Relaxed structures from a DFT study of CH3CHOH adsorbed on Mo(110) precovered with 10.7 F per nm²

They can include metastable forms and reference structures, such as a clean host or a free molecule. Learned potentials proposed many of the starting structures, and made any amorphous part.

A slab (C2F12H5Mo64O), relaxed in rev-vdW-DF2 with the first 32 atoms held:
84
Lattice="10.9074 0 0 -3.6358 10.2836 0 0 0 25" pbc="T T F"
Mo 0 0 6
Mo 2.727 0 6
Mo 5.454 0 6
Mo 8.181 0 6
Mo -0.909 2.571 6
Mo 1.818 2.571 6
Mo 4.545 2.571 6
Mo 7.272 2.571 6
Mo -1.818 5.142 6
Mo 0.909 5.142 6
Mo 3.636 5.142 6
Mo 6.363 5.142 6
Mo -2.727 7.713 6
Mo 0 7.713 6
Mo 2.727 7.713 6
Mo 5.454 7.713 6
Mo 0.909 1.285 8.226
Mo 3.636 1.285 8.226
Mo 6.363 1.285 8.226
Mo 9.089 1.285 8.226
Mo 0 3.856 8.226
Mo 2.727 3.856 8.226
Mo 5.454 3.856 8.226
Mo 8.181 3.856 8.226
Mo -0.909 6.427 8.226
Mo 1.818 6.427 8.226
Mo 4.545 6.427 8.226
Mo 7.272 6.427 8.226
Mo -1.818 8.998 8.226
Mo 0.909 8.998 8.226
Mo 3.636 8.998 8.226
Mo 6.363 8.998 8.226
Mo 0 0.005 10.438
Mo 4.566 2.568 10.449
Mo 0.919 5.125 10.419
Mo 6.37 5.116 10.427
Mo 1.791 10.264 10.375
Mo -0.891 2.582 10.464
Mo 1.846 2.567 10.469
Mo 7.298 2.575 10.452
Mo 3.648 5.135 10.484
Mo 9.085 5.145 10.481
Mo -0.011 7.707 10.497
Mo 2.711 7.697 10.478
Mo 5.465 7.697 10.474
Mo 8.159 7.693 10.477
Mo -0.892 10.263 10.515
Mo 4.574 10.267 10.474
Mo 3.52 9.073 12.541
Mo 6.477 1.244 12.598
Mo 0.978 1.251 12.613
Mo 0.042 3.87 12.607
Mo -0.743 6.321 12.628
Mo 4.677 6.288 12.64
Mo -1.943 9.069 12.63
Mo 9.177 1.246 12.659
Mo 3.845 1.285 12.651
Mo 2.709 3.844 12.652
Mo 5.508 3.841 12.657
Mo 8.108 3.784 12.666
Mo 1.753 6.436 12.68
Mo 7.199 6.432 12.659
Mo 6.442 9.013 12.736
Mo 1.055 9.054 12.76
F 4.511 7.969 14.025
F 1.228 3.007 14.126
F 3.939 2.98 14.122
F 9.47 3.003 14.101
F 3.021 5.524 14.111
F 8.514 5.514 14.055
F -0.984 7.871 14.063
F 9.543 0.021 14.321
F 1.463 0.139 14.293
F 1.613 7.737 14.323
F 7.075 7.724 14.306
F 0.42 10.275 14.31
O 6.744 3.4 14.487
C 6.809 1.886 14.744
H 7.853 1.718 15.053
H 6.809 3.962 15.294
H 4.871 1.737 15.775
C 5.935 1.539 15.927
H 6.052 0.463 16.128
H 6.275 2.077 16.832

A slab (C2F12H5Mo64O), relaxed in rev-vdW-DF2 with the first 32 atoms held:
84
Lattice="10.9074 0 0 -3.6358 10.2836 0 0 0 25" pbc="T T F"
Mo 0 0 6
Mo 2.727 0 6
Mo 5.454 0 6
Mo 8.181 0 6
Mo -0.909 2.571 6
Mo 1.818 2.571 6
Mo 4.545 2.571 6
Mo 7.272 2.571 6
Mo -1.818 5.142 6
Mo 0.909 5.142 6
Mo 3.636 5.142 6
Mo 6.363 5.142 6
Mo -2.727 7.713 6
Mo 0 7.713 6
Mo 2.727 7.713 6
Mo 5.454 7.713 6
Mo 0.909 1.285 8.226
Mo 3.636 1.285 8.226
Mo 6.363 1.285 8.226
Mo 9.089 1.285 8.226
Mo 0 3.856 8.226
Mo 2.727 3.856 8.226
Mo 5.454 3.856 8.226
Mo 8.181 3.856 8.226
Mo -0.909 6.427 8.226
Mo 1.818 6.427 8.226
Mo 4.545 6.427 8.226
Mo 7.272 6.427 8.226
Mo -1.818 8.998 8.226
Mo 0.909 8.998 8.226
Mo 3.636 8.998 8.226
Mo 6.363 8.998 8.226
Mo 4.529 2.579 10.418
Mo 7.262 2.573 10.435
Mo 0 7.734 10.426
Mo 2.737 7.715 10.425
Mo 5.457 7.72 10.431
Mo 8.174 7.722 10.413
Mo -0.881 2.585 10.452
Mo 1.846 2.577 10.459
Mo -1.801 5.133 10.514
Mo 6.388 5.121 10.495
Mo 0.933 5.15 10.495
Mo 3.661 5.153 10.469
Mo -3.624 10.273 10.519
Mo -0.919 10.274 10.494
Mo 1.824 10.263 10.495
Mo 4.579 10.262 10.521
Mo 6.268 1.361 12.524
Mo 9.032 1.336 12.591
Mo 2.811 3.708 12.642
Mo 5.579 3.782 12.647
Mo 1.767 6.424 12.58
Mo 4.454 6.439 12.591
Mo -0.953 6.475 12.605
Mo 7.196 6.462 12.598
Mo 0.979 8.97 12.626
Mo 3.68 1.337 12.713
Mo 0.859 1.435 12.732
Mo 0.064 3.733 12.719
Mo -1.776 8.86 12.677
Mo 8.298 3.718 12.784
Mo 3.662 8.832 12.768
Mo 6.454 8.823 12.791
F 7.541 0.64 14.019
F 10.282 0.59 14.072
F 3.023 5.579 14.066
F 0.349 5.654 14.057
F 5.736 5.688 14.065
F 8.509 5.816 14.089
F -0.344 9.803 14.095
F 6.877 3.424 14.315
F 2.243 8.779 14.325
F -1.193 3.529 14.377
F 5.086 8.653 14.352
F -2.922 8.813 14.388
C 2.97 2.286 14.63
O 1.687 1.551 14.809
H 2.626 3.35 14.771
H 1.862 0.675 15.216
H 4.333 0.975 15.739
H 4.78 2.695 15.726
C 3.931 1.999 15.774
H 3.425 2.143 16.745

A slab (C2F12H5Mo64O), relaxed in rev-vdW-DF2 with the first 32 atoms held:
84
Lattice="10.9074 0 0 -3.6358 10.2836 0 0 0 25" pbc="T T F"
Mo 0 0 6
Mo 2.727 0 6
Mo 5.454 0 6
Mo 8.181 0 6
Mo -0.909 2.571 6
Mo 1.818 2.571 6
Mo 4.545 2.571 6
Mo 7.272 2.571 6
Mo -1.818 5.142 6
Mo 0.909 5.142 6
Mo 3.636 5.142 6
Mo 6.363 5.142 6
Mo -2.727 7.713 6
Mo 0 7.713 6
Mo 2.727 7.713 6
Mo 5.454 7.713 6
Mo 0.909 1.285 8.226
Mo 3.636 1.285 8.226
Mo 6.363 1.285 8.226
Mo 9.089 1.285 8.226
Mo 0 3.856 8.226
Mo 2.727 3.856 8.226
Mo 5.454 3.856 8.226
Mo 8.181 3.856 8.226
Mo -0.909 6.427 8.226
Mo 1.818 6.427 8.226
Mo 4.545 6.427 8.226
Mo 7.272 6.427 8.226
Mo -1.818 8.998 8.226
Mo 0.909 8.998 8.226
Mo 3.636 8.998 8.226
Mo 6.363 8.998 8.226
Mo 4.547 2.548 10.412
Mo 3.638 5.127 10.439
Mo 9.068 5.134 10.425
Mo 2.723 7.701 10.43
Mo 1.807 10.278 10.418
Mo 7.271 10.277 10.417
Mo 9.986 2.541 10.456
Mo 1.833 2.571 10.468
Mo 7.274 2.556 10.529
Mo 0.924 5.127 10.504
Mo 6.397 5.121 10.509
Mo -2.719 7.716 10.457
Mo 0.021 7.7 10.498
Mo 5.482 7.698 10.498
Mo -0.908 10.282 10.492
Mo 4.544 10.267 10.492
Mo 2.927 3.835 12.629
Mo -0.03 3.92 12.571
Mo 5.417 3.882 12.634
Mo -0.925 6.403 12.571
Mo 4.529 6.493 12.594
Mo 3.598 9.028 12.584
Mo -1.817 9.136 12.61
Mo 0.885 1.223 12.695
Mo 3.754 1.209 12.658
Mo 9.294 1.2 12.678
Mo 6.245 1.288 12.657
Mo 0.997 8.941 12.659
Mo 6.452 8.981 12.659
Mo 8.376 3.847 12.799
Mo 7.474 6.317 12.761
Mo 2.037 6.437 12.792
F 1.208 2.988 14
F -0.658 8.013 14.012
F 4.835 8.132 14.046
F 7.45 0.317 14.076
F 6.552 2.882 14.081
F 0.246 5.503 14.063
F 5.579 5.471 14.094
F 7.371 7.88 14.237
F 9.075 2.482 14.323
F 2.774 5.102 14.32
F 1.845 7.888 14.33
F 8.117 5.139 14.415
C 1.702 0.371 14.638
O 3.014 1.094 14.767
H -1.635 9.611 14.843
H 2.841 1.965 15.179
H 0.341 1.739 15.719
H 10.837 0.011 15.792
C 0.764 0.728 15.785
H 1.296 0.625 16.747

A slab (C2F12H5Mo64O), relaxed in rev-vdW-DF2 with the first 32 atoms held:
84
Lattice="10.9074 0 0 -3.6358 10.2836 0 0 0 25" pbc="T T F"
Mo 0 0 6
Mo 2.727 0 6
Mo 5.454 0 6
Mo 8.181 0 6
Mo -0.909 2.571 6
Mo 1.818 2.571 6
Mo 4.545 2.571 6
Mo 7.272 2.571 6
Mo -1.818 5.142 6
Mo 0.909 5.142 6
Mo 3.636 5.142 6
Mo 6.363 5.142 6
Mo -2.727 7.713 6
Mo 0 7.713 6
Mo 2.727 7.713 6
Mo 5.454 7.713 6
Mo 0.909 1.285 8.226
Mo 3.636 1.285 8.226
Mo 6.363 1.285 8.226
Mo 9.089 1.285 8.226
Mo 0 3.856 8.226
Mo 2.727 3.856 8.226
Mo 5.454 3.856 8.226
Mo 8.181 3.856 8.226
Mo -0.909 6.427 8.226
Mo 1.818 6.427 8.226
Mo 4.545 6.427 8.226
Mo 7.272 6.427 8.226
Mo -1.818 8.998 8.226
Mo 0.909 8.998 8.226
Mo 3.636 8.998 8.226
Mo 6.363 8.998 8.226
Mo 8.175 0.001 10.418
Mo 1.81 2.571 10.402
Mo 7.258 2.567 10.423
Mo 0.918 5.113 10.435
Mo 6.346 5.14 10.421
Mo 5.443 7.711 10.417
Mo 2.727 0 10.454
Mo 4.547 2.574 10.518
Mo 10.002 2.55 10.469
Mo 3.639 5.139 10.517
Mo 9.082 5.125 10.469
Mo -2.71 7.699 10.504
Mo 0.009 7.682 10.461
Mo 2.745 7.71 10.528
Mo -3.608 10.271 10.493
Mo 1.851 10.264 10.526
Mo 3.533 1.317 12.509
Mo 9.039 1.376 12.59
Mo 0.143 3.758 12.571
Mo 8.176 3.914 12.583
Mo 7.257 6.488 12.566
Mo 0.848 8.964 12.617
Mo 6.316 9.075 12.581
Mo 1.025 1.173 12.665
Mo 5.557 3.856 12.667
Mo -0.763 6.371 12.686
Mo 4.66 6.414 12.676
Mo 6.522 1.322 12.761
Mo 2.65 3.893 12.756
Mo 1.729 6.302 12.758
Mo -1.644 8.896 12.797
Mo 3.841 9.009 12.752
F 4.617 0.333 14.01
F 9.455 3.042 14.05
F 8.433 5.49 14.039
F 10.185 0.426 14.066
F 7.37 8.053 14.074
F 1.794 7.92 14.151
F 7.128 0.009 14.34
F 1.808 0.06 14.31
F 5.962 2.589 14.328
F 4.31 7.648 14.319
F 5.198 5.129 14.351
F -0.981 7.613 14.37
C 2.262 5.166 14.805
O 3 3.89 14.877
H 3.946 4.118 15.061
H 2.94 5.953 15.167
H 0.384 4.21 15.368
H 0.434 5.979 15.625
C 1.026 5.054 15.669
H 1.318 4.889 16.721

A slab (C2F12H5Mo64O), relaxed in rev-vdW-DF2 with the first 32 atoms held:
84
Lattice="10.9074 0 0 -3.6358 10.2836 0 0 0 25" pbc="T T F"
Mo 0 0 6
Mo 2.727 0 6
Mo 5.454 0 6
Mo 8.181 0 6
Mo -0.909 2.571 6
Mo 1.818 2.571 6
Mo 4.545 2.571 6
Mo 7.272 2.571 6
Mo -1.818 5.142 6
Mo 0.909 5.142 6
Mo 3.636 5.142 6
Mo 6.363 5.142 6
Mo -2.727 7.713 6
Mo 0 7.713 6
Mo 2.727 7.713 6
Mo 5.454 7.713 6
Mo 0.909 1.285 8.226
Mo 3.636 1.285 8.226
Mo 6.363 1.285 8.226
Mo 9.089 1.285 8.226
Mo 0 3.856 8.226
Mo 2.727 3.856 8.226
Mo 5.454 3.856 8.226
Mo 8.181 3.856 8.226
Mo -0.909 6.427 8.226
Mo 1.818 6.427 8.226
Mo 4.545 6.427 8.226
Mo 7.272 6.427 8.226
Mo -1.818 8.998 8.226
Mo 0.909 8.998 8.226
Mo 3.636 8.998 8.226
Mo 6.363 8.998 8.226
Mo 1.813 2.563 10.447
Mo 7.265 2.558 10.447
Mo 0.915 5.131 10.421
Mo 6.357 5.13 10.423
Mo 5.465 7.725 10.436
Mo -0.925 10.275 10.448
Mo 4.525 10.272 10.438
Mo -0.88 2.562 10.458
Mo 4.562 2.56 10.532
Mo 3.647 5.131 10.5
Mo 9.089 5.128 10.483
Mo -0.005 7.69 10.46
Mo 2.716 7.702 10.468
Mo 8.182 7.699 10.528
Mo -3.595 10.266 10.454
Mo 1.821 10.264 10.517
Mo 9.181 1.318 12.526
Mo 4.62 6.397 12.549
Mo 3.647 1.266 12.582
Mo 0.066 3.822 12.606
Mo 2.677 3.942 12.629
Mo 8.136 3.899 12.593
Mo 7.228 6.403 12.594
Mo 0.881 9.021 12.608
Mo 6.263 9.059 12.619
Mo 0.998 1.194 12.702
Mo -0.692 6.365 12.676
Mo 1.791 6.438 12.697
Mo 3.814 8.994 12.696
Mo 6.573 1.332 12.775
Mo 5.638 3.865 12.795
Mo -1.706 9.048 12.767
F 3.835 2.879 14.018
F 8.524 5.537 14.034
F 7.461 8.047 14.025
F 4.779 0.322 14.109
F 9.345 2.952 14.054
F 1.061 2.791 14.17
F 1.903 8.03 14.185
F 2.56 5.325 14.269
F 5.256 5.309 14.299
F -0.894 7.752 14.272
F 1.522 0.05 14.398
F 6.343 2.605 14.403
C 4.827 9.22 14.727
O 3.639 10.11 14.661
H 5.672 9.885 14.981
H 2.887 9.731 15.172
H 3.825 7.468 15.577
H 5.586 7.528 15.775
C 4.673 8.14 15.768
H 4.565 8.58 16.776

A slab (F12Mo64), relaxed in rev-vdW-DF2 with the first 32 atoms held:
76
Lattice="10.9074 0 0 -3.6358 10.2836 0 0 0 25" pbc="T T F"
Mo 0 0 6
Mo 2.727 0 6
Mo 5.454 0 6
Mo 8.181 0 6
Mo -0.909 2.571 6
Mo 1.818 2.571 6
Mo 4.545 2.571 6
Mo 7.272 2.571 6
Mo -1.818 5.142 6
Mo 0.909 5.142 6
Mo 3.636 5.142 6
Mo 6.363 5.142 6
Mo -2.727 7.713 6
Mo 0 7.713 6
Mo 2.727 7.713 6
Mo 5.454 7.713 6
Mo 0.909 1.285 8.226
Mo 3.636 1.285 8.226
Mo 6.363 1.285 8.226
Mo 9.089 1.285 8.226
Mo 0 3.856 8.226
Mo 2.727 3.856 8.226
Mo 5.454 3.856 8.226
Mo 8.181 3.856 8.226
Mo -0.909 6.427 8.226
Mo 1.818 6.427 8.226
Mo 4.545 6.427 8.226
Mo 7.272 6.427 8.226
Mo -1.818 8.998 8.226
Mo 0.909 8.998 8.226
Mo 3.636 8.998 8.226
Mo 6.363 8.998 8.226
Mo 1.841 2.586 10.423
Mo 4.524 2.574 10.417
Mo -2.729 7.728 10.421
Mo -0.002 7.735 10.441
Mo 2.733 7.718 10.426
Mo 5.453 7.719 10.43
Mo -0.883 2.59 10.454
Mo 7.263 2.566 10.456
Mo -1.802 5.131 10.514
Mo 3.657 5.146 10.477
Mo 6.386 5.116 10.503
Mo 0.923 5.157 10.498
Mo -3.63 10.266 10.504
Mo -0.897 10.274 10.473
Mo 1.832 10.259 10.505
Mo 4.575 10.258 10.528
Mo 6.272 1.353 12.525
Mo 3.549 1.283 12.636
Mo 9.047 1.333 12.61
Mo 0.869 1.362 12.612
Mo 2.841 3.687 12.603
Mo 1.768 6.421 12.587
Mo 4.451 6.438 12.591
Mo -0.947 6.468 12.609
Mo 7.198 6.466 12.594
Mo 0.984 8.965 12.649
Mo 0.076 3.725 12.728
Mo 5.575 3.752 12.676
Mo -1.761 8.893 12.71
Mo 8.31 3.723 12.785
Mo 3.664 8.824 12.777
Mo 6.474 8.833 12.792
F 7.559 0.625 14.019
F 3.016 5.459 14.028
F 0.367 5.605 14.041
F 10.407 0.693 14.099
F 5.736 5.684 14.057
F 8.509 5.801 14.082
F -0.307 9.883 14.109
F 6.894 3.412 14.309
F 5.112 8.664 14.343
F 2.257 8.778 14.333
F -1.18 3.503 14.37
F -2.958 8.757 14.376
